Relaxed structures: NiSi on InAlAs2(001)

The contact is strained to fit the semiconductor's face, in one or more orientations, and the learned potential PET-MAD chose the terminations. DFT then relaxed each cell, with the semiconductor's middle held.

A periodic cell with two interfaces (Al16As36In16Ni36Si32), relaxed in r2SCAN:
136
Lattice="8.3112 0 0 0 8.3112 0 3.8116 3.749 36.7552" pbc="T T T"
As 2.078 0 0
As 6.233 0 0
As 2.078 4.156 0
As 6.233 4.156 0
In 2.078 2.078 1.603
In 6.233 2.078 1.603
In 2.078 6.233 1.603
In 6.233 6.233 1.603
As 4.156 2.078 3.206
As 8.311 2.078 3.206
As 4.156 6.233 3.206
As 8.311 6.233 3.206
Al 4.156 4.156 4.554
Al 8.311 4.156 4.554
Al 4.156 8.311 4.554
Al 8.311 8.311 4.554
As 2.075 4.139 5.917
As 6.236 4.147 5.896
As 2.08 8.303 5.896
As 6.231 8.295 5.917
In 2.1 2.046 7.521
In 6.215 2.078 7.504
In 2.059 6.234 7.504
In 6.256 6.202 7.521
As 8.305 2.033 9.085
As 4.165 2.072 9.149
As 4.149 6.188 9.084
As 8.321 6.227 9.149
Al 8.378 4.092 10.436
Al 4.222 8.248 10.436
Al 4.076 4.168 10.517
Al 8.231 8.323 10.516
As 6.251 4.11 11.684
As 2.095 8.265 11.683
As 2.037 3.942 11.968
As 6.193 8.098 11.968
Ni 6.573 1.975 13.139
Ni 2.418 6.13 13.139
Ni 2.584 1.911 13.226
Ni 6.74 6.067 13.226
Si 8.81 5.167 13.647
Si 4.654 9.323 13.647
Si 6.641 3.975 14.043
Si 2.486 8.13 14.043
Ni 8.684 3.026 14.57
Ni 4.528 7.181 14.57
Ni 4.622 3.017 14.674
Si 3.632 5.111 14.746
Ni 8.777 7.172 14.674
Si 7.787 9.267 14.746
Si 2.497 2.95 15.295
Si 6.653 7.106 15.295
Ni 9.832 5.035 15.773
Ni 5.677 5.086 15.789
Ni 5.677 9.191 15.773
Ni 9.833 9.242 15.789
Si 7.82 4.043 16.376
Si 3.665 8.199 16.376
Si 5.532 2.962 16.72
Si 9.688 7.118 16.72
Ni 7.627 1.898 17.116
Ni 3.471 6.053 17.116
Ni 3.484 1.965 17.184
Ni 7.64 6.12 17.184
Si 2.422 4.053 17.673
Si 6.578 8.209 17.673
Si 5.535 5.88 18.047
Si 9.69 10.036 18.047
Ni 8.625 3.829 18.584
Ni 4.495 3.869 18.592
Ni 4.469 7.984 18.584
Ni 8.651 8.025 18.592
Si 6.603 2.797 19.027
Si 2.447 6.953 19.027
Si 8.447 5.913 19.462
Si 4.291 10.069 19.462
Ni 2.252 4.845 19.907
Ni 6.407 9.001 19.907
Ni 6.453 4.863 19.953
Ni 2.297 9.019 19.953
Si 9.582 2.797 20.44
Si 5.426 6.952 20.44
Si 4.315 4.696 20.832
Si 8.47 8.851 20.832
Ni 7.444 2.63 21.228
Ni 3.288 6.785 21.228
Ni 3.317 2.661 21.387
Ni 7.473 6.816 21.387
Si 9.58 5.751 21.814
Si 5.424 9.907 21.814
Si 7.327 4.667 22.198
Si 3.171 8.823 22.198
Ni 9.404 3.581 22.642
Ni 5.267 3.692 22.62
Ni 5.248 7.736 22.642
Ni 9.422 7.847 22.62
Si 4.131 5.812 23.247
Si 8.287 9.968 23.247
Si 3.112 3.484 23.816
Si 7.268 7.639 23.816
Ni 10.331 5.546 23.999
Ni 6.274 5.574 23.983
Ni 6.175 9.701 23.999
Ni 10.43 9.73 23.983
As 8.307 4.403 24.601
As 4.152 8.559 24.601
As 5.277 3.506 24.948
As 9.432 7.662 24.948
In 5.913 6.113 26.426
In 10.068 10.268 26.426
In 10.133 5.533 26.599
In 5.977 9.688 26.599
As 7.975 5.823 28.124
As 3.819 9.979 28.124
As 3.903 5.823 28.15
As 8.058 9.979 28.15
Al 3.854 3.727 29.5
Al 7.954 3.763 29.497
Al 3.798 7.919 29.497
Al 8.009 7.883 29.5
As 10.057 3.75 30.837
As 5.901 7.906 30.837
As 5.903 3.745 30.869
As 10.059 7.9 30.869
In 5.889 5.827 32.457
In 10.045 5.827 32.457
In 5.889 9.982 32.457
In 10.045 9.982 32.457
As 3.812 5.827 34.06
As 7.967 5.827 34.06
As 3.812 9.982 34.06
As 7.967 9.982 34.06
Al 3.812 3.749 35.407
Al 7.967 3.749 35.407
Al 3.812 7.905 35.407
Al 7.967 7.905 35.407

A periodic cell with two interfaces (Al23As48In24Ni60Si48), relaxed in r2SCAN:
203
Lattice="8.3112 0 0 0 12.4669 0 0.2891 -2.2646 35.5032" pbc="T T T"
As 2.078 0 0
As 6.233 0 0
As 2.078 4.156 0
As 6.233 4.156 0
As 2.078 8.311 0
As 6.233 8.311 0
In 2.078 2.078 1.603
In 6.233 2.078 1.603
In 2.078 6.233 1.603
In 6.233 6.233 1.603
In 2.078 10.389 1.603
In 6.233 10.389 1.603
As 4.156 2.078 3.206
As 8.311 2.078 3.206
As 4.156 6.233 3.206
As 8.311 6.233 3.206
As 4.156 10.389 3.206
As 8.311 10.389 3.206
Al 4.156 0 4.554
Al 8.311 0 4.554
Al 4.156 4.156 4.554
Al 8.311 4.156 4.554
Al 4.156 8.311 4.554
Al 8.311 8.311 4.554
As 2.031 -0.058 5.82
As 6.238 0.165 5.859
As 6.27 4.197 5.929
As 6.253 8.261 5.884
As 2.119 4.186 6.039
As 2.033 8.153 5.961
In 6.213 10.464 7.239
In 2.532 1.946 7.45
In 1.784 10.319 7.392
In 6.425 2.173 7.603
In 6.434 6.236 7.592
In 1.921 6.254 7.922
As 4.043 10.687 8.648
As 0.378 2.141 9.172
As 8.003 10.422 9.188
As 4.397 6.493 9.265
Al 3.651 0.642 9.603
As 5.114 2.759 9.979
As 7.755 6.658 9.996
Al 1.757 4.104 10.332
Al 4.752 8.822 10.256
Al 7.596 0.074 10.593
Ni 1.658 6.595 10.827
Ni 7.159 8.839 10.799
Ni 4.148 4.793 10.904
Ni 1.509 0.711 10.983
Ni 7.197 2.677 11.035
Al 1.498 10.672 11.049
Ni 3.919 11.074 10.981
Ni 5.485 0.737 11.496
Ni 3.136 2.537 11.506
Ni 5.758 6.744 11.454
Ni 8.27 4.89 11.613
Ni 2.912 8.813 11.796
Si 5.923 10.923 11.942
Si 6.131 4.481 12.123
Si 0.778 8.401 12.061
Si 0.792 2.499 12.208
Si 3.483 6.569 12.162
Si 3.306 0.362 12.265
Ni 7.868 10.249 12.681
Si 6.605 8.211 12.963
Si 0.859 -0.168 13.057
Si 6.57 2.023 13.092
Si 3.79 4.028 13.083
Si 1.038 6.09 13.112
Si 3.786 10.295 13.183
Ni 6.949 -0.206 13.73
Ni 7.066 5.918 13.708
Ni 4.418 7.908 13.708
Ni 4.337 1.724 13.751
Ni 1.557 3.843 13.804
Ni 1.632 9.988 13.817
Ni 0.193 7.955 14.295
Ni 5.75 10.043 14.293
Ni 2.839 -0.307 14.401
Ni 0.179 1.745 14.387
Ni 5.705 3.816 14.362
Ni 2.954 5.868 14.376
Si 7.931 4.117 14.944
Si 2.468 8.194 14.912
Si 5.109 -0.075 14.988
Si 2.413 2.014 14.967
Si 5.208 6.148 14.967
Si 7.961 10.358 14.972
Si 7.517 0.393 15.92
Si 4.794 2.442 15.922
Si 7.569 6.636 15.891
Si 4.837 8.689 15.889
Si 2.028 4.537 15.98
Si 2.003 10.738 15.965
Ni 1.486 0.63 16.51
Ni 7.023 2.74 16.501
Ni 4.284 4.786 16.488
Ni 1.501 6.889 16.487
Ni 7.05 8.963 16.505
Ni 4.239 11.031 16.519
Ni 2.912 8.935 17.134
Ni 5.631 0.645 17.191
Ni 2.9 2.699 17.15
Ni 8.413 4.83 17.159
Ni 5.676 6.886 17.158
Ni 8.385 11.054 17.152
Si 0.627 2.444 17.686
Si 6.178 4.553 17.746
Si 3.431 6.621 17.681
Si 0.647 8.689 17.748
Si 6.152 10.753 17.741
Si 3.391 0.366 17.764
Si 1.029 -0.076 18.718
Si 6.571 2.025 18.73
Si 3.827 4.065 18.689
Si 1.043 6.197 18.716
Si 6.58 8.249 18.734
Si 3.773 10.304 18.715
Ni 1.569 3.836 19.179
Ni 7.082 -0.345 19.278
Ni 4.343 1.717 19.323
Ni 7.096 5.922 19.298
Ni 4.324 7.995 19.259
Ni 1.518 10.067 19.308
Ni 3.001 5.897 19.829
Ni 2.948 -0.376 19.947
Ni 0.189 1.736 19.871
Ni 5.697 3.827 19.92
Ni 5.684 10.06 19.926
Ni 0.167 7.968 19.959
Si 7.967 4.075 20.403
Si 2.415 2.04 20.464
Si 5.203 6.218 20.525
Si 2.41 8.244 20.515
Si 5.188 -0.096 20.557
Si 7.912 10.294 20.571
Si 2.099 4.578 21.368
Si 7.592 0.453 21.488
Si 4.793 8.732 21.54
Si 4.759 2.505 21.594
Si 7.562 6.642 21.628
Si 2.005 10.75 21.564
Ni 7.011 2.731 21.9
Ni 1.494 6.743 21.865
Ni 1.567 0.626 21.97
Ni 4.34 4.775 22.029
Ni 7.025 8.897 22.1
Ni 4.24 11.03 22.095
Ni 0.191 4.643 22.509
Ni 8.307 -1.346 22.64
Ni 2.698 2.842 22.628
Ni 5.678 0.619 22.674
Ni 5.538 6.894 22.705
Ni 2.854 8.819 22.678
As 3.49 0.811 23.442
As 0.497 2.25 23.362
As 6.342 4.722 23.35
As 3.204 6.474 23.427
As 6.131 10.722 23.517
As 1.616 10.238 24.04
In 6.404 8.076 24.834
In 2.515 3.995 24.97
In 6.517 0.459 25.252
In 2.408 8.076 25.475
In 2.483 -0.271 25.646
In 6.534 3.366 25.614
As 8.415 8.095 26.731
As 0.464 3.995 26.83
As 0.223 -0.117 26.913
As 4.346 3.944 26.932
As 4.595 8.146 26.885
As 4.627 -0.212 27.062
Al 0.26 6.05 28.193
Al 4.446 6.058 28.236
Al 0.255 10.184 28.167
Al 4.415 1.893 28.324
Al 0.336 1.953 28.257
Al 4.481 10.162 28.313
As 6.545 1.915 29.605
As 6.52 6.038 29.594
As 2.346 6.067 29.576
As 2.338 10.191 29.569
As 6.561 10.189 29.627
As 2.358 1.887 29.654
In 2.367 -0.187 31.205
In 6.522 -0.187 31.205
In 2.367 3.969 31.205
In 6.522 3.969 31.205
In 2.367 8.125 31.205
In 6.522 8.125 31.205
As 0.289 -0.187 32.808
As 4.445 -0.187 32.808
As 0.289 3.969 32.808
As 4.445 3.969 32.808
As 0.289 8.125 32.808
As 4.445 8.125 32.808
Al 0.289 1.891 34.156
Al 4.445 1.891 34.156
Al 0.289 6.047 34.156
Al 4.445 6.047 34.156
Al 0.289 10.202 34.156
Al 4.445 10.202 34.156

A periodic cell with two interfaces (Al24As47In25Ni72Si60), relaxed in r2SCAN:
228
Lattice="4.1556 4.1556 0 -12.4669 12.4669 0 1.5921 -2.7154 38.0348" pbc="T T T"
As -2.078 4.156 0
As 2.078 4.156 0
As -6.233 8.311 0
As -2.078 8.311 0
As -10.389 12.467 0
As -6.233 12.467 0
In -2.078 2.078 1.603
In 2.078 2.078 1.603
In -6.233 6.233 1.603
In -2.078 6.233 1.603
In -10.389 10.389 1.603
In -6.233 10.389 1.603
As 0 2.078 3.206
As -4.156 6.233 3.206
As 0 6.233 3.206
As -8.311 10.389 3.206
As -4.156 10.389 3.206
As -8.311 14.545 3.206
Al 0 0 4.554
Al -4.156 4.156 4.554
Al 0 4.156 4.554
Al -8.311 8.311 4.554
Al -4.156 8.311 4.554
Al -8.311 12.467 4.554
As 2.063 4.19 5.859
As -6.213 8.235 5.868
As -6.236 12.423 5.906
As -10.403 12.517 5.888
As -2.09 4.134 5.957
As -2.053 8.321 5.983
In -10.545 10.413 7.416
In 1.997 2.159 7.482
In -6.111 10.282 7.47
In -2.059 2.02 7.564
In -2.015 6.21 7.582
In -6.157 6.268 7.622
As -8.344 10.134 8.884
As -8.411 14.327 9.106
As -0.007 1.959 9.151
As -4.076 10.288 9.273
As 0.009 6.386 9.359
As -4.029 6.786 9.361
Al -5.071 12.361 10.119
Al -8.42 12.123 10.334
Al 0.556 -0.1 10.489
Al -2.21 4.813 10.453
Al 1.325 4.386 10.756
Ni -3.768 8.633 10.912
Al -5.907 5.714 10.967
Ni -0.102 8.023 11.031
Ni -0.627 3.149 11.13
Ni -7.305 9.715 11.113
Ni -10.363 10.324 11.245
Ni 2.924 2.601 11.25
Ni -3.764 6.262 11.625
Ni -0.451 5.701 11.691
Ni -3.476 11.304 11.695
Ni -6.627 12.073 11.877
Ni -10.049 12.705 11.946
Ni -1.015 0.889 12.046
Si -5.698 8.315 12.092
Si -2.578 2.643 12.198
Si -2.006 7.533 12.162
Si 0.979 1.99 12.315
Si -8.058 13.805 12.423
Si -8.895 9.013 12.47
Si -3.567 9.545 13.109
Si -0.643 4.054 13.239
Si -4.154 4.71 13.2
Si -6.892 10.359 13.267
Si 2.881 3.374 13.42
Si -10.294 11.072 13.419
Ni -2.237 5.913 13.743
Ni -5.744 6.608 13.657
Ni 1.224 5.249 13.851
Ni -4.954 11.454 13.877
Ni 0.657 0.414 13.974
Ni -8.343 12.192 13.966
Ni -2.543 3.502 14.432
Ni -1.901 8.346 14.386
Ni -5.344 9.021 14.435
Ni 0.968 2.825 14.534
Ni -8.711 9.758 14.601
Ni -7.987 14.605 14.618
Si -3.854 7.182 14.906
Si -1.019 1.653 14.97
Si -0.371 6.492 14.954
Si -7.24 7.854 15.03
Si 2.517 0.962 15.095
Si -6.487 12.715 15.121
Si -5.786 5.797 15.944
Si -2.311 5.116 15.985
Si -5.053 10.627 16.042
Si 1.167 4.458 16.058
Si -8.464 11.373 16.149
Si 0.536 -0.388 16.154
Ni -4.264 3.945 16.512
Ni -3.563 8.774 16.523
Ni 2.737 2.579 16.625
Ni -0.775 3.254 16.557
Ni -6.978 9.467 16.608
Ni -10.399 10.18 16.655
Ni -1.123 0.845 17.237
Ni -0.463 5.682 17.199
Ni -3.923 6.362 17.151
Ni -7.331 7.038 17.235
Ni -6.588 11.893 17.323
Ni -10.058 12.607 17.327
Si 0.838 2.006 17.745
Si -2.664 2.698 17.71
Si -1.975 7.545 17.712
Si -5.397 8.227 17.778
Si -8.817 8.914 17.823
Si -8.122 13.776 17.8
Si -4.16 4.762 18.734
Si 2.803 3.378 18.819
Si -0.697 4.06 18.768
Si -3.433 9.592 18.784
Si -6.855 10.27 18.845
Si -10.315 10.974 18.867
Ni 0.605 0.38 19.31
Ni 1.245 5.231 19.26
Ni -2.224 5.933 19.253
Ni -5.65 6.617 19.319
Ni -4.915 11.459 19.383
Ni -8.369 12.154 19.378
Ni -2.571 3.502 19.927
Ni 0.911 2.802 19.953
Ni -1.843 8.351 19.955
Ni -5.268 9.039 20.036
Ni -8.716 9.73 20.047
Ni -8.059 14.583 19.998
Si -1.032 1.615 20.435
Si -0.347 6.476 20.442
Si 2.466 0.926 20.506
Si -3.777 7.182 20.511
Si -7.212 7.881 20.582
Si -6.514 12.718 20.569
Si 1.154 4.42 21.485
Si -2.308 5.114 21.472
Si -5.737 5.8 21.541
Si 0.489 -0.431 21.555
Si -5.018 10.666 21.615
Si -8.477 11.351 21.619
Ni 2.689 2.549 22.044
Ni -0.797 3.238 21.984
Ni -4.24 3.926 22.009
Ni -3.517 8.787 22.103
Ni -10.444 10.183 22.098
Ni -6.965 9.496 22.165
Ni -1.144 0.809 22.639
Ni -0.438 5.647 22.646
Ni 2.356 0.127 22.717
Ni -3.857 6.343 22.69
Ni -7.286 7.056 22.781
Ni -6.607 11.921 22.807
Si 0.799 1.97 23.175
Si -2.649 2.642 23.151
Si -1.915 7.507 23.234
Si -5.366 8.266 23.327
Si -8.179 13.753 23.304
Si -8.831 8.932 23.36
Si -0.716 4.048 24.219
Si 2.745 3.398 24.264
Si -4.149 4.772 24.271
Si -10.393 10.991 24.335
Si -3.305 9.562 24.355
Si -6.796 10.39 24.46
Ni 0.64 0.381 24.727
Ni 1.305 5.172 24.678
Ni -2.167 5.817 24.698
Ni -5.622 6.625 24.78
Ni -4.793 11.44 24.917
Ni -8.553 12.227 24.931
Ni 0.789 2.788 25.335
Ni -2.628 3.391 25.305
Ni 4.277 2.2 25.413
Ni -1.735 8.196 25.432
Ni -8.707 9.821 25.467
Ni -5.101 9.003 25.556
As -1.01 1.476 26.131
As -0.346 6.079 26.123
As -3.711 7.031 26.07
As 2.387 1.167 26.236
As -7.193 8.198 26.166
In -6.586 12.905 26.448
In -8.946 11.183 27.647
In 3.788 3.406 27.682
In -0.356 3.765 27.726
In -4.64 10.699 27.701
In -4.745 4.224 27.785
In -4.606 7.838 28.395
As -6.75 11.749 29.239
As -2.554 3.643 29.287
As 1.623 -0.681 29.431
As 1.696 3.544 29.379
As -6.91 7.537 29.537
As -2.374 7.735 29.703
Al 1.614 1.45 30.738
Al 1.643 5.655 30.685
Al -6.82 9.716 30.745
Al -6.754 13.84 30.72
Al -2.466 5.568 30.832
Al -2.547 9.759 31.008
As 3.67 1.425 32.119
As -0.465 1.452 32.101
As -0.387 5.593 32.138
As -8.858 9.744 32.127
As -4.553 5.604 32.191
As -4.735 9.748 32.151
In -0.486 3.518 33.737
In 3.67 3.518 33.737
In -4.641 7.674 33.737
In -0.486 7.674 33.737
In -8.797 11.829 33.737
In -4.641 11.829 33.737
As 1.592 -0.638 35.339
As -2.564 3.518 35.339
As 1.592 3.518 35.339
As -6.719 7.674 35.339
As -2.564 7.674 35.339
As -6.719 11.829 35.339
Al 1.592 1.44 36.687
Al -2.564 5.596 36.687
Al 1.592 5.596 36.687
Al -6.719 9.752 36.687
Al -2.564 9.752 36.687
Al -6.719 13.907 36.687

A periodic cell with two interfaces (Al24As54In25Ni61Si50), relaxed in r2SCAN:
214
Lattice="4.1556 4.1556 0 -12.4669 12.4669 0 0.0075 -0.9351 38.0345" pbc="T T T"
As -2.078 4.156 0
As 2.078 4.156 0
As -6.233 8.311 0
As -2.078 8.311 0
As -10.389 12.467 0
As -6.233 12.467 0
In -2.078 2.078 1.603
In 2.078 2.078 1.603
In -6.233 6.233 1.603
In -2.078 6.233 1.603
In -10.389 10.389 1.603
In -6.233 10.389 1.603
As 0 2.078 3.206
As -4.156 6.233 3.206
As 0 6.233 3.206
As -8.311 10.389 3.206
As -4.156 10.389 3.206
As -8.311 14.545 3.206
Al 0 0 4.554
Al -4.156 4.156 4.554
Al 0 4.156 4.554
Al -8.311 8.311 4.554
Al -4.156 8.311 4.554
Al -8.311 12.467 4.554
As 2.064 4.192 5.91
As -6.223 8.305 5.899
As -10.396 12.391 5.854
As -6.251 12.49 5.886
As -2.082 4.161 5.951
As -2.05 8.29 5.957
In 2.055 2.022 7.361
In -6.194 6.25 7.534
In -10.451 10.374 7.54
In -6.316 10.407 7.457
In -2.092 2.093 7.589
In -1.979 6.214 7.617
As 0.079 1.845 9.05
As -4.199 10.584 8.981
As -8.37 10.425 9.105
As -8.45 14.468 9.057
As -4.086 6.481 9.19
As 0.051 6.081 9.276
Al 0.262 3.868 10.35
Al -4.229 8.623 10.395
Al -0.07 -0.161 10.46
Al -8.414 8.364 10.474
Al -8.412 12.483 10.494
Al -3.743 5.948 11.549
As -10.493 11.711 11.637
As -6.31 8.814 11.687
As -1.672 3.827 11.791
In -0.342 7.104 11.816
As -6.355 12.411 11.824
As 2.158 4.3 12.022
As -2.826 9.547 12.234
Ni 0.371 3.069 13.081
Ni -4.456 7.882 13.098
Ni 0.142 -0.068 13.158
Ni -2.317 2.167 13.204
Ni -2.064 5.639 13.185
Ni -6.846 10.47 13.174
Ni -4.947 5.087 13.316
Ni -7.338 7.484 13.264
Ni -10.037 10.101 13.268
Ni -9.491 12.874 13.275
Si 2.578 2.568 13.953
Si 0.043 5.121 14.096
Si -2.383 7.69 14.11
Si -4.784 10.079 14.078
Si -7.35 12.555 14.145
Si -3.2 4.244 14.642
Si -8.184 9.296 14.649
Si -0.617 1.734 14.668
Si -5.641 6.813 14.767
Si -10.704 11.729 14.776
Ni 0.895 3.347 15.523
Ni 3.783 3.781 15.606
Ni -1.643 5.867 15.581
Ni 1.342 6.313 15.615
Ni -4.101 8.396 15.608
Ni -6.563 10.842 15.6
Ni -9.091 13.33 15.588
Ni -1.171 8.827 15.704
Ni -3.651 11.311 15.664
Ni -6.109 13.761 15.678
Si 1.247 1.246 16.507
Si -1.242 3.748 16.478
Si -6.231 8.724 16.541
Si -3.743 6.257 16.575
Si -8.681 11.202 16.555
Si 2.074 4.575 17.084
Si -0.412 7.073 17.122
Si -7.872 14.542 17.118
Si -2.912 9.559 17.187
Si -5.369 12.034 17.17
Ni 0.033 0.031 18.035
Ni -2.449 2.535 18.043
Ni 0.499 3.003 17.952
Ni -2.001 5.482 17.997
Ni -6.947 10.447 18.036
Ni -9.455 12.969 17.982
Ni -4.951 5.035 18.111
Ni -7.405 7.521 18.121
Ni -4.498 7.975 18.072
Ni -9.925 9.99 18.087
Si 2.613 2.621 18.903
Si 0.11 5.125 18.898
Si -2.382 7.595 18.999
Si -4.833 10.093 19.018
Si -7.353 12.553 18.962
Si -0.697 1.793 19.505
Si -3.208 4.244 19.536
Si -10.682 11.763 19.52
Si -5.688 6.77 19.65
Si -8.194 9.252 19.583
Ni 0.883 3.411 20.366
Ni -1.647 5.822 20.427
Ni -9.09 13.358 20.382
Ni 3.817 3.834 20.456
Ni 1.335 6.251 20.489
Ni -1.133 8.794 20.531
Ni -6.605 10.805 20.468
Ni -6.191 13.81 20.504
Ni -4.099 8.36 20.561
Ni -3.658 11.326 20.567
Si 1.28 1.32 21.253
Si -1.285 3.688 21.294
Si -8.748 11.192 21.334
Si -3.704 6.256 21.493
Si -6.192 8.715 21.512
Si 2.139 4.553 21.927
Si -7.967 14.626 21.928
Si -0.418 6.926 21.97
Si -2.771 9.637 21.997
Si -5.49 12.084 22.02
Ni 0.356 3.03 22.799
Ni -9.481 12.839 22.796
Ni 0.268 0.28 22.902
Ni -2.473 2.568 22.939
Ni -4.765 4.832 22.937
Ni -1.999 5.321 22.894
Ni -10.019 10.082 22.926
Ni -7.053 10.484 22.89
Ni -7.587 7.583 23
Ni -4.222 8.106 23.041
Si -7.44 12.574 23.805
Si 0.11 5.036 23.863
Si -2.123 7.419 23.908
Si -5.715 6.619 23.962
Ni 2.281 4.177 24.138
Si 1.829 1.82 24.158
Si -4.948 10.551 24.151
Ni -8.295 14.67 24.197
Si -0.811 2.013 24.433
Si -8.329 9.253 24.45
Si -10.496 11.713 24.468
Si -3.233 4.247 24.611
Ni -6.114 8.759 24.621
Ni -5.414 4.868 25.324
Ni -1.536 5.602 25.372
Ni 1.189 6.207 25.428
As -3.821 8.565 25.426
Ni -6.994 10.96 25.387
Ni -6.192 13.582 25.402
Ni 0.45 0.519 25.498
Ni -7.292 6.799 25.592
Ni 0.729 3.214 25.691
As 3.181 3.028 26.253
As -9.156 11.385 26.383
As -5.17 11.731 26.527
As -1.371 3.414 26.569
As -0.552 7.304 26.656
In -6.392 9.079 27.35
In -6.195 5.732 27.718
In -10.553 13.504 27.657
In 1.874 5.097 27.754
In -2.131 5.553 28.047
In -6.229 13.754 28.089
As -4.241 9.392 29.205
As -0.105 1.115 29.4
As -8.153 9.433 29.435
As -8.447 13.601 29.442
As -4.249 5.381 29.513
As -0.011 5.285 29.591
Al -4.161 11.456 30.682
Al -0.007 3.162 30.819
Al 0.013 7.411 30.822
Al -4.167 7.475 30.784
Al -8.242 11.514 30.786
Al -8.309 15.68 30.788
As 2.084 3.21 32.145
As -6.258 7.37 32.118
As -2.085 7.395 32.138
As -10.361 11.524 32.115
As -6.181 11.533 32.132
As -2.073 3.225 32.16
In -2.07 5.298 33.736
In 2.085 5.298 33.736
In -6.226 9.454 33.736
In -2.07 9.454 33.736
In -10.382 13.61 33.736
In -6.226 13.61 33.736
As 0.008 1.143 35.339
As -4.148 5.298 35.339
As 0.008 5.298 35.339
As -8.304 9.454 35.339
As -4.148 9.454 35.339
As -8.304 13.61 35.339
Al 0.008 3.22 36.687
Al -4.148 7.376 36.687
Al 0.008 7.376 36.687
Al -8.304 11.532 36.687
Al -4.148 11.532 36.687
Al -8.304 15.687 36.687
